Relaxed structures from a DFT study of a Si dangling bond (backed by three Si) near the interface of HfO2/SiO2 on Si(001) (model 2)

They can include metastable forms and reference structures, such as a clean host or a free molecule. Learned potentials proposed many of the starting structures, and made any amorphous part.

A periodic cell (H7Hf66O260Si244, charge -1), relaxed in HSE06:
577
Lattice="10.8885 10.8885 0 -10.8885 10.8885 0 -0.2638 -0.329 39.0348" pbc="T T T"
O -2.936 7.978 0.21
O 7.952 7.978 0.209
O 2.733 8.066 0.278
O 2.732 18.955 0.278
O -8.216 13.46 0.368
O 2.673 13.46 0.368
Si 1.646 6.892 0.619
Si -1.87 9.169 0.573
Si 9.018 9.169 0.572
Si 1.646 17.781 0.618
Si -1.916 3.433 0.748
Si -4.052 6.877 0.686
Si 6.837 6.877 0.686
Si -9.307 12.31 0.744
Si 1.582 12.31 0.744
Si -3.53 12.51 0.659
Si 7.358 12.51 0.659
Si -1.916 14.322 0.748
Si -7.049 9.183 0.755
Si 3.84 9.183 0.755
Si -7.137 14.595 0.816
Si 3.751 14.595 0.817
Si -0.117 8.019 1.756
Si -0.118 18.907 1.755
Si -2.865 5.235 1.923
Si -5.422 13.401 1.873
Si 5.467 13.4 1.872
Si -2.864 16.124 1.923
Si -0.114 2.524 1.972
Si -0.114 13.412 1.972
Si 2.618 5.306 2.08
Si -5.525 8.025 2.091
Si 5.364 8.025 2.092
Si -8.22 10.721 2.051
Si 2.669 10.721 2.052
Si -2.799 10.75 2.055
Si 8.09 10.75 2.055
Si 2.617 16.195 2.08
Si -1.428 6.629 3.21
Si -1.428 17.518 3.21
Si 1.213 9.336 3.272
Si -6.795 12.081 3.319
Si 4.094 12.081 3.32
Si -4.196 14.802 3.332
Si 6.692 14.8 3.332
Si 1.213 20.225 3.271
Si 1.207 3.935 3.351
Si 4.021 6.622 3.414
Si -4.194 9.425 3.406
Si 6.696 9.425 3.407
Si -1.369 12.028 3.396
Si 9.519 12.027 3.396
Si 1.207 14.825 3.351
Si 4.019 17.511 3.413
Si -2.777 7.993 4.635
Si -8.223 13.454 4.64
Si 2.665 13.454 4.639
Si -2.777 18.881 4.637
Si -0.129 5.304 4.686
Si 2.599 8.005 4.668
Si -0.05 10.669 4.737
Si -2.793 13.435 4.666
Si 8.096 13.435 4.666
Si -5.526 16.132 4.738
Si 5.36 16.131 4.736
Si -0.129 16.193 4.687
Si 2.599 18.894 4.668
Si -0.05 21.557 4.738
Si -5.543 10.745 4.77
Si 5.346 10.745 4.771
Si -1.462 3.918 6.041
Si -4.145 6.634 6.02
Si 1.262 6.639 6.037
Si -9.562 12.072 6.021
Si 1.326 12.073 6.021
Si -1.464 14.808 6.042
Si -4.143 17.523 6.024
Si 1.261 17.53 6.037
Si -1.444 9.328 6.061
Si -6.932 9.355 6.055
Si 3.958 9.354 6.055
Si -4.149 12.104 6.066
Si 6.741 12.103 6.067
Si -6.902 14.791 6.073
Si 3.985 14.791 6.073
Si -1.443 20.217 6.062
Si -0.059 2.547 7.364
Si -2.813 5.279 7.403
Si 2.623 5.285 7.405
Si -5.538 7.98 7.374
Si -0.081 7.979 7.42
Si 5.35 7.98 7.378
Si -8.254 10.722 7.428
Si -2.808 10.714 7.404
Si 2.633 10.72 7.425
Si 8.083 10.713 7.406
Si -0.063 13.434 7.362
Si -5.51 13.452 7.427
Si 5.378 13.45 7.426
Si -2.813 16.166 7.408
Si 2.62 16.173 7.405
Si -0.08 18.869 7.423
Si 1.275 3.91 8.75
Si -4.178 9.334 8.738
Si 6.714 9.333 8.741
Si -1.432 12.088 8.736
Si 9.461 12.086 8.736
Si 1.267 14.801 8.749
Si -1.45 6.62 8.761
Si 3.993 6.637 8.771
Si 1.269 9.35 8.776
Si -6.871 12.075 8.755
Si 4.019 12.07 8.753
Si -4.159 14.825 8.792
Si 6.733 14.822 8.788
Si -1.449 17.511 8.765
Si 3.99 17.529 8.767
Si 1.269 20.242 8.779
Si -0.103 5.255 10.109
Si -2.814 7.982 10.109
Si 2.636 8.004 10.149
Si -5.523 10.697 10.093
Si -0.132 10.689 10.104
Si 5.361 10.69 10.096
Si 2.659 13.447 10.081
Si -8.218 13.457 10.09
Si -2.751 13.47 10.125
Si 8.145 13.474 10.123
Si -0.113 16.138 10.119
Si -5.538 16.173 10.146
Si 5.352 16.175 10.135
Si -2.816 18.865 10.117
Si -0.125 21.584 10.113
Si 2.64 18.897 10.151
Si -9.616 12.082 11.37
Si -4.133 12.065 11.386
Si 1.261 12.075 11.362
Si 6.766 12.057 11.377
Si -4.159 6.637 11.492
Si 1.235 6.615 11.455
Si -1.493 9.338 11.503
Si -6.87 9.381 11.507
Si 4.022 9.364 11.509
Si -6.87 14.787 11.501
Si 4.013 14.785 11.478
Si -4.16 17.525 11.502
Si 1.227 17.511 11.452
Si -1.49 20.227 11.501
Si -1.404 3.936 11.561
Si -1.43 14.831 11.572
Si 0.049 2.535 12.826
Si 2.619 5.288 12.798
Si -0.144 7.944 12.842
Si -2.856 10.744 12.828
Si 8.035 10.741 12.834
Si -8.286 10.793 12.771
Si 2.579 10.766 12.75
Si -5.426 13.397 12.776
Si 0.012 13.399 12.809
Si 5.447 13.38 12.751
Si 2.6 16.158 12.782
Si -2.835 5.295 12.914
Si -5.464 8.035 12.862
Si 5.403 8.008 12.878
Si -2.875 16.164 12.944
Si -0.149 18.831 12.853
Si -1.385 1.181 14.097
Si 4.067 6.541 14.128
Si 1.268 9.345 14.082
Si -1.416 12.077 14.114
Si 3.97 12.13 14.07
Si -6.918 12.18 14.099
Si 4.005 17.511 14.079
Si 1.264 20.252 14.074
Si 1.431 3.851 14.248
Si 1.373 14.732 14.222
Si 6.736 14.697 14.222
Si -1.534 6.686 14.34
Si -4.226 9.484 14.308
Si 6.662 9.468 14.299
Si -4.254 14.761 14.292
Si -1.553 17.573 14.338
Si 2.842 8.131 15.321
Si -8.08 8.173 15.348
Si 4.961 15.776 15.292
Si -0.33 4.922 15.356
Si -0.237 10.536 15.413
Si 3.393 13.994 15.401
Si -7.379 14.113 15.431
Si -0.359 15.816 15.365
Si -0.236 21.422 15.423
Si -2.498 2.655 15.524
Si 4.876 10.527 15.518
Si -6.017 10.551 15.52
Si -2.554 13.576 15.517
Si -5.831 15.916 15.629
Si -2.601 8.46 15.673
Si 8.283 8.456 15.676
O -1.453 3.853 15.876
O -7.018 9.298 15.878
O 3.869 9.291 15.876
O -1.467 14.743 15.884
O -1.354 9.466 15.993
O -1.357 20.354 15.991
O 2.091 7.46 16.608
H -10.48 11.165 16.606
H 0.414 11.169 16.593
O 2.096 18.352 16.63
O 0.394 5.365 16.726
H 5.264 16.127 16.71
O 0.421 16.244 16.711
O -2.839 12.791 16.93
O 8.062 12.784 16.933
O -5.81 11.257 16.988
O 5.059 11.277 16.969
O -7.112 13.538 16.982
O 3.798 13.589 16.974
O -3.305 8.315 17.172
O 7.579 8.325 17.173
Si 1.187 6.492 17.497
Si 1.185 17.372 17.506
Si -6.235 12.548 17.889
Si 4.652 12.56 17.881
O 0.044 7.404 18.192
O 0.034 18.269 18.199
Si -3.275 12.343 18.419
Si 7.613 12.342 18.423
O 2.108 5.642 18.533
O -3.279 10.701 18.501
O 7.587 10.705 18.506
O 2.119 16.522 18.531
Si -3.304 9.094 18.596
Si 7.579 9.093 18.599
O -4.802 12.92 18.601
O 6.087 12.939 18.58
O -6.966 7.391 19.074
O 3.899 7.418 19.076
O -7.289 12.356 19.142
O 3.597 12.368 19.129
O -6.774 9.923 19.396
O 4.142 9.947 19.394
O -2.013 19.465 19.445
O -2.244 2.024 19.545
O 6.322 8.543 19.499
O -4.568 8.55 19.492
O -2.02 8.559 19.452
O -2.238 12.91 19.541
Si -0.534 7.905 19.59
Si -0.541 18.79 19.595
Si 3.065 6.176 19.695
Si 3.068 17.056 19.703
Si -6.139 8.526 19.865
Si 4.748 8.536 19.865
Si -7.259 11.199 20.227
Si 3.635 11.213 20.224
O 4.155 5.149 20.261
O 0.557 8.79 20.317
O 4.151 16.019 20.265
O 0.56 19.671 20.312
O -0.901 6.589 20.535
O -0.914 17.48 20.545
O -0.41 3.776 20.584
O -0.412 14.669 20.582
O -4.131 5.8 20.747
Si -1.24 2.376 20.799
Si -1.24 13.266 20.797
O -4.124 16.682 20.762
O 2.022 6.572 20.908
O 2.022 17.46 20.905
O -0.161 1.127 20.988
O -8.664 10.765 20.963
O 2.229 10.773 20.953
O -0.157 12.021 20.992
Si -5.483 15.989 21.278
Si 5.409 15.986 21.278
O -6.642 8.351 21.418
O 4.244 8.368 21.419
O -6.3 11.541 21.467
O 4.591 11.563 21.463
Hf -2.633 6.729 21.626
Hf -2.637 17.61 21.648
Hf 1.965 8.505 21.712
O -5.316 14.443 21.676
O 5.589 14.442 21.676
Hf 1.961 19.395 21.715
Hf 0.235 5.242 21.809
O -3.89 10.478 21.784
O 6.994 10.481 21.779
Hf 0.233 16.127 21.814
Si -9.879 11.426 21.921
Si 1.016 11.428 21.92
O -2.099 2.42 22.184
O -2.101 13.312 22.181
O -1.796 8.663 22.285
O -1.799 19.552 22.283
Si -5.219 11.093 22.533
Si 5.668 11.101 22.531
O -4.08 7.935 22.618
O 6.806 7.94 22.622
O -1.721 5.461 22.74
Si -3.218 9.334 22.721
Si 7.668 9.339 22.717
O -10.206 10.016 22.707
O 0.69 10.017 22.706
O -5.816 5.732 22.796
O 5.071 5.737 22.797
O -1.715 16.342 22.758
O 1.635 1.596 22.922
O 1.646 12.482 22.924
O 0.576 7.351 22.977
O 0.575 18.242 22.977
O -0.025 3.759 23.103
O 2.033 5.016 23.13
O -0.021 14.635 23.096
O 2.03 15.907 23.13
O -7.974 8.177 23.52
O 2.914 8.177 23.52
O -4.86 12.365 23.486
O 6.033 12.37 23.486
Hf -5.972 7.721 23.617
Hf 4.914 7.722 23.619
Hf -5.495 14.44 23.61
Hf 5.397 14.444 23.611
O -5.55 9.952 23.664
O 5.337 9.961 23.663
Hf -1.788 3.315 23.919
Hf -1.786 14.203 23.917
Hf -0.488 8.838 24.03
Hf -0.493 19.729 24.032
Hf 1.604 3.194 24.128
Hf 1.607 14.081 24.128
O -2.874 9.968 24.169
O 8.018 9.976 24.163
O -3.696 3.978 24.277
O -7.213 13.715 24.324
O 3.679 13.718 24.323
O -3.698 14.863 24.274
Hf 1.967 6.552 24.467
Hf 1.966 17.443 24.468
O -1.914 7.702 24.971
O -1.919 18.591 24.97
O -0.14 2.406 25.209
O 3.822 6.553 25.182
O -0.138 13.295 25.209
O 3.822 17.441 25.181
O -4.743 7.518 25.271
O 6.144 7.519 25.273
Hf -4.227 11.289 25.253
Hf 6.661 11.289 25.251
O -2.628 12.741 25.267
O 8.26 12.741 25.269
O 0.666 5.224 25.379
O 0.043 10.235 25.435
O 0.663 16.112 25.375
O 0.042 21.123 25.436
O 0.669 7.82 25.613
O 0.667 18.708 25.613
O -1.791 4.483 25.905
O -5.667 15.271 25.862
O 5.224 15.272 25.863
O -1.793 15.37 25.905
O 2.034 3.316 26.149
Hf -0.904 6.335 26.131
O 2.036 14.208 26.148
Hf -0.907 17.222 26.129
O -5.064 12.86 26.169
O 5.826 12.86 26.17
Hf -1.087 0.83 26.299
Hf -1.086 11.718 26.298
Hf -3.715 3.606 26.4
Hf -3.352 8.568 26.393
Hf 7.533 8.568 26.397
Hf -6.965 13.651 26.421
Hf 3.925 13.652 26.421
Hf -3.716 14.494 26.398
O -5.197 10.047 26.45
O 5.692 10.047 26.45
O -2.687 10.504 26.58
O 8.202 10.503 26.577
Hf -5.707 6.309 26.761
Hf 5.18 6.308 26.761
Hf 0.219 3.702 27.027
Hf 0.219 14.59 27.026
O -7.799 8.812 27.228
O 3.09 8.812 27.229
Hf -9.698 9.416 27.165
Hf 1.19 9.416 27.164
O -7.542 11.883 27.279
O 3.347 11.884 27.278
O -4.042 5.236 27.533
O -1.898 7.574 27.468
O -4.042 16.124 27.532
O -1.899 18.462 27.468
O -1.152 2.319 27.688
O -1.152 13.207 27.688
O -4.574 7.782 27.813
O 6.313 7.781 27.815
O 0.074 0.06 27.89
O -0.201 5.531 27.876
O 0.075 10.948 27.889
O -0.201 16.42 27.873
Hf -6.407 10.146 28.138
Hf 4.482 10.146 28.138
O 3.84 6.226 28.257
O -3.644 13.696 28.31
O 7.245 13.697 28.312
O -7.02 14.415 28.326
O 3.869 14.415 28.326
O 3.84 17.114 28.257
O 1.109 2.729 28.544
O 0.752 7.993 28.477
O 1.11 13.618 28.543
O 0.752 18.882 28.477
O -4.428 10.139 29.078
O 6.461 10.139 29.078
O -8.567 10.027 29.218
O 2.322 10.027 29.218
Hf -7.986 12.807 29.184
Hf 2.903 12.807 29.184
Hf -0.963 7.117 29.297
Hf -8.164 7.738 29.284
Hf 2.724 7.738 29.284
Hf -0.963 18.005 29.297
O -6.28 11.744 29.445
O 4.609 11.744 29.445
Hf -0.368 1.378 29.457
Hf -3.72 4.501 29.525
Hf -0.368 12.267 29.456
Hf -3.72 15.389 29.524
O -6.414 8.622 29.627
O 4.475 8.622 29.629
Hf -4.279 12.17 29.578
Hf 6.609 12.17 29.579
O -2.269 11.662 29.666
O 8.619 11.662 29.666
O -2.021 5.453 29.769
Hf -4.462 8.152 29.841
Hf 6.426 8.151 29.843
O -2.02 16.34 29.768
Hf 4.138 4.808 30.014
O -4.949 6.049 29.986
O 5.94 6.048 29.986
Hf 4.138 15.696 30.014
O -2.329 8.44 30.068
O -2.329 19.327 30.069
O -5.237 14.103 30.263
O 5.651 14.103 30.263
O 2.722 6.061 30.534
O -9.371 12.145 30.498
O 1.518 12.145 30.498
O 2.722 16.949 30.533
O 2.899 3.297 30.816
O -0.38 10.493 30.817
O 10.508 10.493 30.817
O 2.9 14.185 30.816
O -0.389 2.845 31.048
O -0.16 6.431 31.007
O -0.388 13.733 31.047
O -0.16 17.319 31.006
O 1.81 8.233 31.108
O 1.811 19.122 31.108
Hf -9.25 10.201 31.202
Hf 1.639 10.202 31.203
Hf -2.36 10.319 31.261
Hf 8.528 10.319 31.261
O -3.039 3.798 31.366
O -3.039 14.687 31.364
O -3.889 12.001 31.517
O 7 12.001 31.517
Hf -1.189 4.712 31.581
Hf -1.189 15.6 31.58
O -4.098 9.17 31.672
O 6.79 9.171 31.673
Hf 1.387 2.733 32.03
Hf 1.387 13.621 32.03
O -7.508 10.388 32.085
O 3.381 10.388 32.085
O -5.928 15.661 32.139
O 4.961 15.662 32.139
Hf 1.547 6.532 32.266
Hf -4.751 13.776 32.317
Hf 6.137 13.776 32.318
Hf 1.547 17.42 32.265
O 0.797 4.584 32.491
O 0.797 15.472 32.491
O -5.547 7.457 32.654
O 5.342 7.456 32.653
O -9.739 11.649 32.926
O 1.15 11.65 32.925
O -6.224 12.536 32.865
O 4.666 12.535 32.866
Si -4.705 8.757 33.132
Si 6.183 8.757 33.133
Si -6.15 6.023 33.181
Si 4.739 6.023 33.181
O -2.034 10.349 33.234
O 8.854 10.348 33.234
O -1.878 5.364 33.294
Si -6.689 11.059 33.286
Si 4.199 11.058 33.287
O -1.879 16.251 33.294
O 3.17 6.223 33.379
O 3.169 17.111 33.378
O 0.576 7.592 33.615
O 0.576 18.481 33.614
O -5.548 9.993 33.742
O 5.339 9.992 33.743
O -3.491 8.443 34.165
O 7.398 8.443 34.165
O -4.334 14.218 34.184
O 6.554 14.218 34.184
O 1.596 2.635 34.402
Si -9.201 11.832 34.443
Si 1.687 11.831 34.443
O 1.596 13.523 34.402
O -5.277 5.767 34.503
O 5.612 5.767 34.502
Si -2.342 9.54 34.605
Si 8.547 9.539 34.604
O -7.712 11.264 34.571
O 3.176 11.264 34.571
Si -1.647 5.143 34.864
Si -1.647 16.031 34.863
O -0.694 3.819 35.023
O -0.694 14.707 35.023
Si 0.03 7.642 35.114
Si 0.031 18.53 35.113
Si -4.495 4.544 35.212
O -0.978 8.907 35.228
Si -4.495 15.432 35.212
O -0.978 19.795 35.228
O -0.867 6.367 35.537
O -0.867 17.255 35.536
Si 0.803 3.573 35.55
O -10.112 11.296 35.649
O 0.776 11.296 35.649
Si 0.803 14.461 35.55
O -3.014 4.971 35.694
O -3.013 15.859 35.693
O 1.626 4.91 35.789
O -2.984 10.394 35.839
O 7.905 10.394 35.838
O 1.626 15.798 35.788
O 1.321 7.543 36.128
O 1.322 18.432 36.127
O -5.405 15.148 36.512
O 5.483 15.148 36.513
Si 1.926 6.174 36.774
Si 1.926 17.063 36.773
O 0.734 2.664 36.88
O 0.734 13.552 36.88
Si 0.243 1.123 37.014
O 3.543 6.177 36.958
Si 0.243 12.011 37.014
O 3.543 17.065 36.958
O -1.354 1.064 37.107
O -1.354 11.952 37.108
Si -2.535 10.859 37.316
Si 8.354 10.859 37.316
Si 4.686 5.184 37.566
Si 4.686 16.072 37.566
O -3.757 11.565 38.136
O 7.132 11.565 38.136
O 1.143 5.89 38.177
O -1.902 9.635 38.192
O 8.986 9.635 38.192
O 1.142 16.779 38.176
O -10.018 11.343 38.334
O 0.871 11.343 38.334
H -1.807 3.487 38.397
O -5.126 6.057 38.395
O 5.762 6.057 38.395
H -1.807 14.376 38.396
O 3.95 4.109 38.493
O 3.95 14.998 38.493
H -6.687 9.446 38.579
H 4.202 9.447 38.58
